Relaxed surfaces of Cu2IrO5 (C2/c)

Miller indices refer to the conventional cell with roughly a = 9.8 Å, b = 5.4 Å, c = 7.1 Å, beta = 112.3°. A slab's termination, or an adsorbate's site, needn't be the most stable one. Unless it was free, the lattice is the bulk crystal's, which may come from another functional.

A (100) slab with N added as an adsorbate (16 Cu, 8 Ir, 1 N and 40 O atoms), relaxed in RPBE with the first 36 atoms held:
65
Lattice="7.1394 0 0 0.0037 11.0427 0 0 0 22.3766" pbc="T T F"
O 4.724 1.88 6.049
O 1.153 3.636 6.049
O 4.726 7.401 6.049
O 1.154 9.157 6.049
Cu 3.949 0.085 6.546
Cu 0.381 5.431 6.548
Cu 3.951 5.607 6.546
Cu 0.382 10.952 6.548
O 2.13 0.853 6.931
O 5.7 4.663 6.931
O 2.131 6.375 6.931
O 5.702 10.184 6.931
O 6.92 1.853 7.591
O 3.351 3.663 7.587
O 6.922 7.374 7.591
O 3.352 9.184 7.587
Ir 5.093 2.679 7.655
Ir 1.523 2.837 7.654
Ir 5.095 8.2 7.655
Ir 1.525 8.358 7.654
O 4.563 1.037 8.589
O 0.994 4.479 8.588
O 4.564 6.559 8.589
O 0.996 10 8.588
Cu 2.618 0.164 8.876
Cu 6.189 5.353 8.878
Cu 2.62 5.686 8.876
Cu 6.191 10.874 8.878
O 1.89 2.031 9.331
O 5.459 3.487 9.331
O 1.892 7.552 9.331
O 5.461 9.008 9.331
O 6.553 0.728 10.546
O 2.986 4.794 10.546
O 6.555 6.25 10.546
O 2.988 10.315 10.546
Cu 6.244 2.586 10.825
Cu 2.357 2.912 10.984
Cu 5.78 8.093 10.996
Cu 2.247 8.433 10.971
O 3.891 7.245 11.248
O 0.396 3.917 11.268
O 0.274 9.283 11.286
O 3.84 1.607 11.539
Ir 6.945 5.481 12.245
Ir 3.349 5.632 12.217
Ir 6.886 10.908 12.226
O 1.455 0.848 12.315
O 5.115 4.721 12.349
O 1.529 6.454 12.273
O 5.082 9.994 12.283
Ir 3.258 10.966 12.345
O 6.359 1.902 12.901
Cu 4.639 2.835 12.853
O 2.779 3.642 12.899
O 2.689 9.005 12.906
O 6.324 7.376 13.009
Cu 0.964 2.85 13.282
Cu 4.504 8.142 13.335
Cu 0.891 8.321 13.341
O 0.2 4.628 13.83
O 3.684 6.434 13.84
O 0.131 10.123 13.841
N 3.442 0.255 14.101
O 3.517 0.224 15.266

A (100) slab with O added as an adsorbate (16 Cu, 8 Ir and 41 O atoms), relaxed in RPBE with the first 36 atoms held:
65
Lattice="7.1394 0 0 0.0037 11.0427 0 0 0 22.3766" pbc="T T F"
O 4.724 1.88 6.049
O 1.153 3.636 6.049
O 4.726 7.401 6.049
O 1.154 9.157 6.049
Cu 3.949 0.085 6.546
Cu 0.381 5.431 6.548
Cu 3.951 5.607 6.546
Cu 0.382 10.952 6.548
O 2.13 0.853 6.931
O 5.7 4.663 6.931
O 2.131 6.375 6.931
O 5.702 10.184 6.931
O 6.92 1.853 7.591
O 3.351 3.663 7.587
O 6.922 7.374 7.591
O 3.352 9.184 7.587
Ir 5.093 2.679 7.655
Ir 1.523 2.837 7.654
Ir 5.095 8.2 7.655
Ir 1.525 8.358 7.654
O 4.563 1.037 8.589
O 0.994 4.479 8.588
O 4.564 6.559 8.589
O 0.996 10 8.588
Cu 2.618 0.164 8.876
Cu 6.189 5.353 8.878
Cu 2.62 5.686 8.876
Cu 6.191 10.874 8.878
O 1.89 2.031 9.331
O 5.459 3.487 9.331
O 1.892 7.552 9.331
O 5.461 9.008 9.331
O 6.553 0.728 10.546
O 2.986 4.794 10.546
O 6.555 6.25 10.546
O 2.988 10.315 10.546
Cu 2.164 2.984 10.978
Cu 5.817 8.117 10.974
Cu 2.229 8.457 10.976
Cu 5.678 2.577 11.052
O 3.863 7.266 11.219
O 0.328 9.292 11.241
O 0.255 3.752 11.42
O 3.84 1.825 11.523
Ir 3.307 0.047 12.243
O 5.045 4.698 12.216
Ir 6.842 5.471 12.248
Ir 3.336 5.685 12.214
O 5.112 10.066 12.231
Ir 6.932 10.917 12.205
O 1.537 0.867 12.267
O 1.493 6.465 12.319
O 6.29 7.448 12.914
O 2.735 9.114 12.903
O 6.363 1.733 13.062
O 2.525 3.878 13.319
Cu 0.929 8.322 13.305
Cu 4.508 8.26 13.299
Cu 0.786 2.871 13.401
Cu 4.696 2.297 13.747
O 3.757 6.521 13.8
O 0.195 10.092 13.797
O 3.762 0.565 13.931
O 0.005 4.767 13.894
O 3.314 3.363 14.347

A (100) slab with H added as an adsorbate (16 Cu, 1 H, 8 Ir and 40 O atoms), relaxed in RPBE with the first 36 atoms held:
65
Lattice="7.1394 0 0 0.0037 11.0427 0 0 0 22.3766" pbc="T T F"
O 4.724 1.88 6.049
O 1.153 3.636 6.049
O 4.726 7.401 6.049
O 1.154 9.157 6.049
Cu 3.949 0.085 6.546
Cu 0.381 5.431 6.548
Cu 3.951 5.607 6.546
Cu 0.382 10.952 6.548
O 2.13 0.853 6.931
O 5.7 4.663 6.931
O 2.131 6.375 6.931
O 5.702 10.184 6.931
O 6.92 1.853 7.591
O 3.351 3.663 7.587
O 6.922 7.374 7.591
O 3.352 9.184 7.587
Ir 5.093 2.679 7.655
Ir 1.523 2.837 7.654
Ir 5.095 8.2 7.655
Ir 1.525 8.358 7.654
O 4.563 1.037 8.589
O 0.994 4.479 8.588
O 4.564 6.559 8.589
O 0.996 10 8.588
Cu 2.618 0.164 8.876
Cu 6.189 5.353 8.878
Cu 2.62 5.686 8.876
Cu 6.191 10.874 8.878
O 1.89 2.031 9.331
O 5.459 3.487 9.331
O 1.892 7.552 9.331
O 5.461 9.008 9.331
O 6.553 0.728 10.546
O 2.986 4.794 10.546
O 6.555 6.25 10.546
O 2.988 10.315 10.546
Cu 5.815 2.598 10.999
Cu 2.214 2.924 11.009
Cu 5.909 8.109 10.964
Cu 2.264 8.469 10.992
O 3.868 1.753 11.289
O 0.29 3.813 11.317
O 0.335 9.343 11.308
O 3.867 7.251 11.411
Ir 3.334 0.1 12.221
Ir 3.306 5.578 12.209
Ir 6.923 10.982 12.229
O 1.513 0.929 12.28
Ir 6.911 5.455 12.264
O 5.091 10.16 12.308
O 5.055 4.668 12.389
O 1.531 6.386 12.365
O 2.753 9.189 12.947
O 6.303 1.909 12.954
O 2.719 3.638 12.966
O 6.352 7.444 12.953
Cu 4.547 8.296 13.25
Cu 4.481 2.685 13.322
Cu 0.902 2.866 13.347
Cu 0.953 8.409 13.343
O 3.703 0.902 13.827
O 0.152 10.193 13.844
O 0.105 4.633 13.879
O 3.698 6.496 14.009
H 4.38 5.996 14.491

A (100) slab with H added as an adsorbate (16 Cu, 1 H, 8 Ir and 40 O atoms), relaxed in RPBE with the first 36 atoms held:
65
Lattice="7.1394 0 0 0.0037 11.0427 0 0 0 22.3766" pbc="T T F"
O 4.724 1.88 6.049
O 1.153 3.636 6.049
O 4.726 7.401 6.049
O 1.154 9.157 6.049
Cu 3.949 0.085 6.546
Cu 0.381 5.431 6.548
Cu 3.951 5.607 6.546
Cu 0.382 10.952 6.548
O 2.13 0.853 6.931
O 5.7 4.663 6.931
O 2.131 6.375 6.931
O 5.702 10.184 6.931
O 6.92 1.853 7.591
O 3.351 3.663 7.587
O 6.922 7.374 7.591
O 3.352 9.184 7.587
Ir 5.093 2.679 7.655
Ir 1.523 2.837 7.654
Ir 5.095 8.2 7.655
Ir 1.525 8.358 7.654
O 4.563 1.037 8.589
O 0.994 4.479 8.588
O 4.564 6.559 8.589
O 0.996 10 8.588
Cu 2.618 0.164 8.876
Cu 6.189 5.353 8.878
Cu 2.62 5.686 8.876
Cu 6.191 10.874 8.878
O 1.89 2.031 9.331
O 5.459 3.487 9.331
O 1.892 7.552 9.331
O 5.461 9.008 9.331
O 6.553 0.728 10.546
O 2.986 4.794 10.546
O 6.555 6.25 10.546
O 2.988 10.315 10.546
Cu 5.288 2.201 10.671
Cu 1.796 3.202 10.769
Cu 5.769 8.108 10.956
Cu 2.244 8.435 10.961
O 3.896 7.261 11.193
O 0.271 9.286 11.218
O 3.78 1.726 11.71
O 0.503 3.772 11.962
O 5.167 4.76 12.238
Ir 3.473 5.65 12.234
Ir 6.854 10.847 12.23
O 1.427 0.747 12.25
Ir 6.902 5.615 12.317
O 5.031 10.035 12.295
Ir 3.175 11.025 12.333
O 1.538 6.525 12.357
O 6.283 7.506 12.898
O 2.67 9.077 12.888
Cu 4.562 2.674 13.332
Cu 0.928 8.303 13.315
Cu 4.494 8.293 13.284
O 6.119 1.484 13.471
O 3.181 3.955 13.463
Cu 1.378 3.881 13.751
O 3.779 6.594 13.799
O 0.143 9.998 13.83
O 3.535 0.375 14.034
O 7.11 5.048 14.11
H 6.011 1.019 14.321

A (100) slab with O added as an adsorbate (16 Cu, 8 Ir and 41 O atoms, net moment 0.3 μB), relaxed in r2SCAN with the first 32 atoms held:
65
Lattice="6.9766 0 0 0.1549 10.5612 0 0 0 22.2303" pbc="T T F"
O 4.604 1.65 6.012
O 1.132 3.457 6.009
O 4.682 6.93 6.011
O 1.209 8.737 6.009
Cu 0.38 5.138 6.485
Cu 3.875 5.256 6.481
Cu 0.457 10.419 6.485
Cu 3.952 10.537 6.481
O 2.033 0.811 6.598
O 5.563 4.284 6.602
O 2.111 6.092 6.597
O 5.64 9.565 6.602
O 6.811 1.584 7.51
Ir 5.051 2.519 7.536
Ir 1.565 2.582 7.532
O 3.328 3.521 7.525
O 6.889 6.864 7.51
Ir 5.129 7.799 7.536
Ir 1.642 7.863 7.532
O 3.405 8.801 7.525
O 4.571 0.836 8.555
O 1.128 4.278 8.558
O 4.648 6.116 8.554
O 1.206 9.558 8.558
Cu 6.339 5.118 8.878
Cu 2.852 5.256 8.868
Cu 6.416 10.398 8.878
Cu 2.929 10.536 8.868
O 1.967 1.726 9.131
O 5.472 3.389 9.135
O 2.044 7.007 9.131
O 5.55 8.669 9.135
O 6.771 6.01 10.537
O 6.511 0.802 10.614
O 3.164 4.361 10.635
O 3.313 9.658 10.576
Cu 2.429 7.957 10.827
Cu 5.761 2.532 10.912
Cu 2.258 2.651 10.948
Cu 5.925 7.798 10.854
O 4.115 6.952 11.121
O 0.636 8.836 11.1
O 3.969 1.704 11.263
O 0.547 3.433 11.353
O 1.721 0.869 12.081
O 5.359 4.29 12.176
Ir 0.108 5.206 12.169
Ir 3.629 5.332 12.181
O 1.87 6.268 12.151
Ir 0.175 10.435 12.173
Ir 3.619 10.551 12.201
O 5.364 9.562 12.275
O 6.592 7.084 12.935
O 3.126 8.77 13.106
Cu 1.373 7.919 13.205
Cu 4.84 7.878 13.233
O 6.296 1.489 13.289
Cu 4.655 2.535 13.321
O 3.175 3.678 13.276
Cu 1.534 2.948 13.634
O 4.108 6.214 13.7
O 0.663 9.576 13.705
O 3.77 0.852 13.764
O 0.627 4.614 13.789
O 0.15 1.989 14.267

A (100) slab with OH added as an adsorbate (16 Cu, 1 H, 8 Ir and 41 O atoms, net moment 0.6 μB), relaxed in r2SCAN with the first 32 atoms held:
66
Lattice="6.9766 0 0 0.1549 10.5612 0 0 0 22.2303" pbc="T T F"
O 4.604 1.65 6.012
O 1.132 3.457 6.009
O 4.682 6.93 6.011
O 1.209 8.737 6.009
Cu 0.38 5.138 6.485
Cu 3.875 5.256 6.481
Cu 0.457 10.419 6.485
Cu 3.952 10.537 6.481
O 2.033 0.811 6.598
O 5.563 4.284 6.602
O 2.111 6.092 6.597
O 5.64 9.565 6.602
O 6.811 1.584 7.51
Ir 5.051 2.519 7.536
Ir 1.565 2.582 7.532
O 3.328 3.521 7.525
O 6.889 6.864 7.51
Ir 5.129 7.799 7.536
Ir 1.642 7.863 7.532
O 3.405 8.801 7.525
O 4.571 0.836 8.555
O 1.128 4.278 8.558
O 4.648 6.116 8.554
O 1.206 9.558 8.558
Cu 6.339 5.118 8.878
Cu 2.852 5.256 8.868
Cu 6.416 10.398 8.878
Cu 2.929 10.536 8.868
O 1.967 1.726 9.131
O 5.472 3.389 9.135
O 2.044 7.007 9.131
O 5.55 8.669 9.135
O 6.574 0.727 10.589
O 3.114 4.303 10.563
O 6.759 6.042 10.565
O 3.262 9.696 10.553
Cu 5.886 7.739 10.832
Cu 5.825 2.489 10.898
Cu 2.276 2.611 10.903
Cu 2.403 7.88 10.879
O 4.064 6.826 11.121
O 0.534 3.447 11.174
O 0.598 8.722 11.159
O 4.054 1.695 11.54
O 5.296 4.275 11.998
O 1.707 0.837 12.22
Ir 7.023 5.132 12.172
Ir 3.555 5.197 12.154
O 1.8 6.111 12.25
O 5.336 9.413 12.198
Ir 3.591 10.412 12.242
Ir 7.084 10.386 12.193
O 3.032 8.548 12.9
O 6.421 1.578 13.074
O 2.995 3.477 13.136
O 6.544 6.879 13.131
Cu 4.798 7.691 13.21
Cu 1.26 7.802 13.245
Cu 4.588 2.426 13.261
Cu 1.158 2.553 13.275
O 0.448 4.266 13.701
O 4.06 6.013 13.703
O 0.583 9.518 13.714
O 3.807 0.43 13.872
O 5.081 3.134 14.809
H 4.547 3.931 14.949

A (100) slab with OH added as an adsorbate (16 Cu, 1 H, 8 Ir and 41 O atoms, net moment 0.3 μB), relaxed in r2SCAN with the first 32 atoms held:
66
Lattice="6.9766 0 0 0.1549 10.5612 0 0 0 22.2303" pbc="T T F"
O 4.604 1.65 6.012
O 1.132 3.457 6.009
O 4.682 6.93 6.011
O 1.209 8.737 6.009
Cu 0.38 5.138 6.485
Cu 3.875 5.256 6.481
Cu 0.457 10.419 6.485
Cu 3.952 10.537 6.481
O 2.033 0.811 6.598
O 5.563 4.284 6.602
O 2.111 6.092 6.597
O 5.64 9.565 6.602
O 6.811 1.584 7.51
Ir 5.051 2.519 7.536
Ir 1.565 2.582 7.532
O 3.328 3.521 7.525
O 6.889 6.864 7.51
Ir 5.129 7.799 7.536
Ir 1.642 7.863 7.532
O 3.405 8.801 7.525
O 4.571 0.836 8.555
O 1.128 4.278 8.558
O 4.648 6.116 8.554
O 1.206 9.558 8.558
Cu 6.339 5.118 8.878
Cu 2.852 5.256 8.868
Cu 6.416 10.398 8.878
Cu 2.929 10.536 8.868
O 1.967 1.726 9.131
O 5.472 3.389 9.135
O 2.044 7.007 9.131
O 5.55 8.669 9.135
O 6.533 0.865 10.464
O 6.753 6.114 10.508
O 3.149 4.418 10.643
O 3.289 9.691 10.561
Cu 2.394 8.006 10.834
Cu 5.917 7.861 10.879
Cu 5.788 2.582 10.953
Cu 2.222 2.742 11.039
O 4.087 7.017 11.114
O 0.62 8.933 11.105
O 3.895 1.759 11.204
O 0.549 3.61 11.278
O 1.673 0.949 11.989
Ir 6.901 0.01 12.106
O 5.332 4.385 12.143
Ir 0.085 5.295 12.142
O 1.84 6.357 12.129
Ir 3.376 0.089 12.16
Ir 3.599 5.415 12.176
O 5.312 9.654 12.183
O 6.217 1.785 12.787
O 6.514 7.222 12.86
O 3.042 8.865 13.088
O 3.117 3.746 13.246
Cu 4.757 7.988 13.216
Cu 1.285 8.069 13.181
Cu 4.623 2.577 13.282
O 3.811 0.886 13.715
O 4.066 6.3 13.696
O 0.576 9.784 13.66
O 0.554 4.816 13.814
Cu 1.638 3.408 14.282
O 0.927 2.3 15.459
H 0.999 2.596 16.373

A (100) slab (16 Cu, 8 Ir and 40 O atoms), relaxed in r2SCAN with the first 32 atoms held:
64
Lattice="6.9766 0 0 0.1549 10.5612 0 0 0 22.2303" pbc="T T F"
O 4.604 1.65 6.012
O 1.132 3.457 6.009
O 4.682 6.93 6.011
O 1.209 8.737 6.009
Cu 0.38 5.138 6.485
Cu 3.875 5.256 6.481
Cu 0.457 10.419 6.485
Cu 3.952 10.537 6.481
O 2.033 0.811 6.598
O 5.563 4.284 6.602
O 2.111 6.092 6.597
O 5.64 9.565 6.602
O 6.811 1.584 7.51
Ir 5.051 2.519 7.536
Ir 1.565 2.582 7.532
O 3.328 3.521 7.525
O 6.889 6.864 7.51
Ir 5.129 7.799 7.536
Ir 1.642 7.863 7.532
O 3.405 8.801 7.525
O 4.571 0.836 8.555
O 1.128 4.278 8.558
O 4.648 6.116 8.554
O 1.206 9.558 8.558
Cu 6.339 5.118 8.878
Cu 2.852 5.256 8.868
Cu 6.416 10.398 8.878
Cu 2.929 10.536 8.868
O 1.967 1.726 9.131
O 5.472 3.389 9.135
O 2.044 7.007 9.131
O 5.55 8.669 9.135
O 6.628 0.756 10.6
O 3.201 4.372 10.595
O 6.707 6.036 10.6
O 3.278 9.651 10.597
Cu 5.82 2.505 10.863
Cu 2.332 2.644 10.855
Cu 5.898 7.785 10.862
Cu 2.409 7.927 10.851
O 4.022 1.645 11.178
O 0.566 3.483 11.173
O 4.1 6.927 11.178
O 0.642 8.764 11.172
O 1.782 0.899 12.219
O 5.343 4.239 12.205
Ir 0.128 5.179 12.199
Ir 3.618 5.244 12.195
O 1.86 6.179 12.218
O 5.42 9.521 12.207
Ir 0.205 10.459 12.2
Ir 3.695 10.524 12.197
O 6.559 1.669 13.135
O 3.107 3.477 13.129
O 6.637 6.951 13.133
O 3.185 8.758 13.132
Cu 1.314 2.623 13.246
Cu 1.393 7.904 13.245
Cu 4.794 2.506 13.25
Cu 4.873 7.786 13.25
O 3.99 0.831 13.721
O 0.567 4.308 13.722
O 4.068 6.11 13.72
O 0.645 9.587 13.722

A (100) slab with H added as an adsorbate (16 Cu, 1 H, 8 Ir and 40 O atoms, net moment 0.4 μB), relaxed in r2SCAN with the first 32 atoms held:
65
Lattice="6.9766 0 0 0.1549 10.5612 0 0 0 22.2303" pbc="T T F"
O 4.604 1.65 6.012
O 1.132 3.457 6.009
O 4.682 6.93 6.011
O 1.209 8.737 6.009
Cu 0.38 5.138 6.485
Cu 3.875 5.256 6.481
Cu 0.457 10.419 6.485
Cu 3.952 10.537 6.481
O 2.033 0.811 6.598
O 5.563 4.284 6.602
O 2.111 6.092 6.597
O 5.64 9.565 6.602
O 6.811 1.584 7.51
Ir 5.051 2.519 7.536
Ir 1.565 2.582 7.532
O 3.328 3.521 7.525
O 6.889 6.864 7.51
Ir 5.129 7.799 7.536
Ir 1.642 7.863 7.532
O 3.405 8.801 7.525
O 4.571 0.836 8.555
O 1.128 4.278 8.558
O 4.648 6.116 8.554
O 1.206 9.558 8.558
Cu 6.339 5.118 8.878
Cu 2.852 5.256 8.868
Cu 6.416 10.398 8.878
Cu 2.929 10.536 8.868
O 1.967 1.726 9.131
O 5.472 3.389 9.135
O 2.044 7.007 9.131
O 5.55 8.669 9.135
H 4.264 1.292 10.096
O 6.652 0.772 10.58
O 3.256 4.427 10.595
O 6.724 6.071 10.63
O 3.288 9.64 10.626
Cu 2.353 2.732 10.806
Cu 2.43 7.925 10.844
Cu 6.015 2.617 10.89
Cu 5.923 7.813 10.867
O 4.083 1.643 11.022
O 0.674 3.581 11.169
O 4.139 6.972 11.193
O 0.682 8.773 11.187
O 1.84 0.897 12.228
O 5.412 4.274 12.229
Ir 0.211 5.247 12.235
Ir 3.684 5.285 12.204
O 1.926 6.238 12.245
O 5.471 9.511 12.219
Ir 0.264 10.481 12.189
Ir 3.738 10.485 12.228
O 6.625 1.743 13.048
O 3.176 3.502 13.103
Cu 1.396 2.648 13.235
Cu 4.867 2.567 13.238
O 6.72 6.973 13.202
O 3.263 8.816 13.219
Cu 4.958 7.81 13.287
Cu 1.456 7.96 13.285
O 4.078 0.915 13.675
O 0.635 4.321 13.734
O 4.134 6.142 13.738
O 0.672 9.628 13.738

A (100) slab with H added as an adsorbate (16 Cu, 1 H, 8 Ir and 40 O atoms, net moment 0.3 μB), relaxed in r2SCAN with the first 32 atoms held:
65
Lattice="6.9766 0 0 0.1549 10.5612 0 0 0 22.2303" pbc="T T F"
O 4.604 1.65 6.012
O 1.132 3.457 6.009
O 4.682 6.93 6.011
O 1.209 8.737 6.009
Cu 0.38 5.138 6.485
Cu 3.875 5.256 6.481
Cu 0.457 10.419 6.485
Cu 3.952 10.537 6.481
O 2.033 0.811 6.598
O 5.563 4.284 6.602
O 2.111 6.092 6.597
O 5.64 9.565 6.602
O 6.811 1.584 7.51
Ir 5.051 2.519 7.536
Ir 1.565 2.582 7.532
O 3.328 3.521 7.525
O 6.889 6.864 7.51
Ir 5.129 7.799 7.536
Ir 1.642 7.863 7.532
O 3.405 8.801 7.525
O 4.571 0.836 8.555
O 1.128 4.278 8.558
O 4.648 6.116 8.554
O 1.206 9.558 8.558
Cu 6.339 5.118 8.878
Cu 2.852 5.256 8.868
Cu 6.416 10.398 8.878
Cu 2.929 10.536 8.868
O 1.967 1.726 9.131
O 5.472 3.389 9.135
O 2.044 7.007 9.131
O 5.55 8.669 9.135
O 6.622 0.768 10.62
O 6.734 6.045 10.601
O 3.279 9.682 10.62
O 3.176 4.369 10.65
Cu 2.317 2.663 10.838
Cu 5.924 7.787 10.849
Cu 2.406 7.954 10.835
Cu 5.807 2.517 10.862
O 0.568 3.473 11.208
O 4.113 6.943 11.155
O 0.651 8.772 11.169
O 4.019 1.71 11.259
O 1.79 0.913 12.238
O 5.363 4.286 12.223
Ir 0.152 5.201 12.214
Ir 3.67 5.328 12.183
O 1.893 6.229 12.227
O 5.433 9.516 12.22
Ir 0.21 10.449 12.206
Ir 3.707 10.533 12.228
O 6.564 1.616 13.196
Cu 1.256 2.577 13.244
O 6.675 6.963 13.157
O 3.227 8.777 13.169
Cu 4.876 2.467 13.299
Cu 4.923 7.829 13.275
Cu 1.433 7.912 13.253
O 3.163 3.54 13.394
O 0.61 4.299 13.744
O 4.115 6.173 13.739
O 0.677 9.578 13.729
O 4.011 0.82 13.768
H 3.054 3.954 14.264

A (100) slab with S added as an adsorbate (16 Cu, 8 Ir, 40 O and 1 S atoms, net moment 1.2 μB), relaxed in r2SCAN with the first 32 atoms held:
65
Lattice="6.9766 0 0 0.1549 10.5612 0 0 0 22.2303" pbc="T T F"
O 4.604 1.65 6.012
O 1.132 3.457 6.009
O 4.682 6.93 6.011
O 1.209 8.737 6.009
Cu 0.38 5.138 6.485
Cu 3.875 5.256 6.481
Cu 0.457 10.419 6.485
Cu 3.952 10.537 6.481
O 2.033 0.811 6.598
O 5.563 4.284 6.602
O 2.111 6.092 6.597
O 5.64 9.565 6.602
O 6.811 1.584 7.51
Ir 5.051 2.519 7.536
Ir 1.565 2.582 7.532
O 3.328 3.521 7.525
O 6.889 6.864 7.51
Ir 5.129 7.799 7.536
Ir 1.642 7.863 7.532
O 3.405 8.801 7.525
O 4.571 0.836 8.555
O 1.128 4.278 8.558
O 4.648 6.116 8.554
O 1.206 9.558 8.558
Cu 6.339 5.118 8.878
Cu 2.852 5.256 8.868
Cu 6.416 10.398 8.878
Cu 2.929 10.536 8.868
O 1.967 1.726 9.131
O 5.472 3.389 9.135
O 2.044 7.007 9.131
O 5.55 8.669 9.135
Cu 2.869 2.824 10.289
O 6.696 0.78 10.464
O 3.47 4.537 10.63
O 3.099 9.656 10.639
O 6.369 6.165 10.667
Cu 6.008 2.622 10.83
Cu 5.705 7.914 10.922
Cu 2.244 7.991 11.015
O 4.02 1.631 11.162
O 0.533 8.811 11.311
O 0.443 3.912 11.5
O 4 7.142 11.635
O 1.704 6.284 11.987
O 5.298 9.682 11.982
Ir 7.042 10.537 12.114
Ir 3.398 0.081 12.195
O 1.659 0.875 12.305
Ir 3.425 5.323 12.296
Ir 6.895 5.55 12.348
O 6.392 1.943 12.715
Cu 1.255 2.724 12.722
O 5.198 4.653 12.841
O 2.917 3.563 13.082
Cu 4.661 2.695 13.169
O 6.436 7.255 13.305
Cu 4.641 8.018 13.307
O 3.017 9.004 13.35
Cu 1.167 8.22 13.617
O 4.002 0.97 13.671
O 0.26 9.922 13.795
O 3.242 6.126 14.226
O 0.851 5.268 14.266
S 1.81 6.336 14.771

A (100) slab with S added as an adsorbate (16 Cu, 8 Ir, 40 O and 1 S atoms, net moment 0.1 μB), relaxed in r2SCAN with the first 32 atoms held:
65
Lattice="6.9766 0 0 0.1549 10.5612 0 0 0 22.2303" pbc="T T F"
O 4.604 1.65 6.012
O 1.132 3.457 6.009
O 4.682 6.93 6.011
O 1.209 8.737 6.009
Cu 0.38 5.138 6.485
Cu 3.875 5.256 6.481
Cu 0.457 10.419 6.485
Cu 3.952 10.537 6.481
O 2.033 0.811 6.598
O 5.563 4.284 6.602
O 2.111 6.092 6.597
O 5.64 9.565 6.602
O 6.811 1.584 7.51
Ir 5.051 2.519 7.536
Ir 1.565 2.582 7.532
O 3.328 3.521 7.525
O 6.889 6.864 7.51
Ir 5.129 7.799 7.536
Ir 1.642 7.863 7.532
O 3.405 8.801 7.525
O 4.571 0.836 8.555
O 1.128 4.278 8.558
O 4.648 6.116 8.554
O 1.206 9.558 8.558
Cu 6.339 5.118 8.878
Cu 2.852 5.256 8.868
Cu 6.416 10.398 8.878
Cu 2.929 10.536 8.868
O 1.967 1.726 9.131
O 5.472 3.389 9.135
O 2.044 7.007 9.131
O 5.55 8.669 9.135
Cu 5.243 2.172 10.495
O 6.644 6.054 10.597
O 6.388 0.701 10.701
Cu 2.311 2.828 10.7
O 3.27 4.442 10.746
O 3.203 9.604 10.658
Cu 5.792 7.777 10.849
Cu 2.302 7.923 10.876
O 4.075 6.98 11.225
O 0.497 8.721 11.205
O 3.745 1.678 11.437
O 0.766 3.724 11.493
O 1.552 0.686 12.167
O 1.862 6.356 12.201
Ir 0.114 5.387 12.272
Ir 3.676 5.41 12.316
O 5.21 9.452 12.32
Ir 6.968 10.305 12.281
Ir 3.433 10.462 12.308
O 5.385 4.474 12.522
Cu 0.567 2.426 12.745
O 6.557 7.013 13.251
O 3.049 8.76 13.292
O 6.259 1.326 13.42
Cu 4.69 2.339 13.366
Cu 1.328 7.905 13.368
Cu 4.78 7.887 13.386
O 3.187 3.713 13.565
O 0.485 9.484 13.839
O 3.715 0.738 13.853
O 3.952 6.322 13.884
O 0.948 4.718 14.133
S 1.786 3.459 14.251

A (100) slab with S added as an adsorbate (16 Cu, 8 Ir, 40 O and 1 S atoms, net moment 0.6 μB), relaxed in r2SCAN with the first 32 atoms held:
65
Lattice="6.9766 0 0 0.1549 10.5612 0 0 0 22.2303" pbc="T T F"
O 4.604 1.65 6.012
O 1.132 3.457 6.009
O 4.682 6.93 6.011
O 1.209 8.737 6.009
Cu 0.38 5.138 6.485
Cu 3.875 5.256 6.481
Cu 0.457 10.419 6.485
Cu 3.952 10.537 6.481
O 2.033 0.811 6.598
O 5.563 4.284 6.602
O 2.111 6.092 6.597
O 5.64 9.565 6.602
O 6.811 1.584 7.51
Ir 5.051 2.519 7.536
Ir 1.565 2.582 7.532
O 3.328 3.521 7.525
O 6.889 6.864 7.51
Ir 5.129 7.799 7.536
Ir 1.642 7.863 7.532
O 3.405 8.801 7.525
O 4.571 0.836 8.555
O 1.128 4.278 8.558
O 4.648 6.116 8.554
O 1.206 9.558 8.558
Cu 6.339 5.118 8.878
Cu 2.852 5.256 8.868
Cu 6.416 10.398 8.878
Cu 2.929 10.536 8.868
O 1.967 1.726 9.131
O 5.472 3.389 9.135
O 2.044 7.007 9.131
O 5.55 8.669 9.135
Cu 6.378 7.546 10.313
O 3.358 9.646 10.472
O 6.473 0.706 10.641
O 2.861 4.272 10.736
O 6.867 5.819 10.682
Cu 5.647 2.409 10.925
Cu 2.162 2.532 10.883
Cu 2.439 7.827 10.863
O 3.91 1.63 11.247
O 0.635 8.657 11.241
O 3.893 6.54 11.478
O 0.474 3.257 11.618
O 1.679 0.755 12.004
Ir 3.575 10.496 12.111
O 5.148 4.041 12.162
Ir 7.083 10.353 12.221
O 5.325 9.58 12.32
Ir 3.376 4.913 12.391
Ir 6.887 5.002 12.355
Cu 4.745 7.803 12.531
O 2.999 8.578 12.722
O 1.658 5.802 12.848
O 6.46 1.448 13.319
Cu 1.155 2.424 13.288
Cu 1.326 7.758 13.292
Cu 4.66 2.259 13.432
O 2.934 3.255 13.386
O 6.244 6.732 13.391
O 0.664 9.451 13.728
O 3.693 0.647 13.762
O 4.179 5.671 14.266
O 6.444 4.609 14.444
S 5.615 5.869 14.699
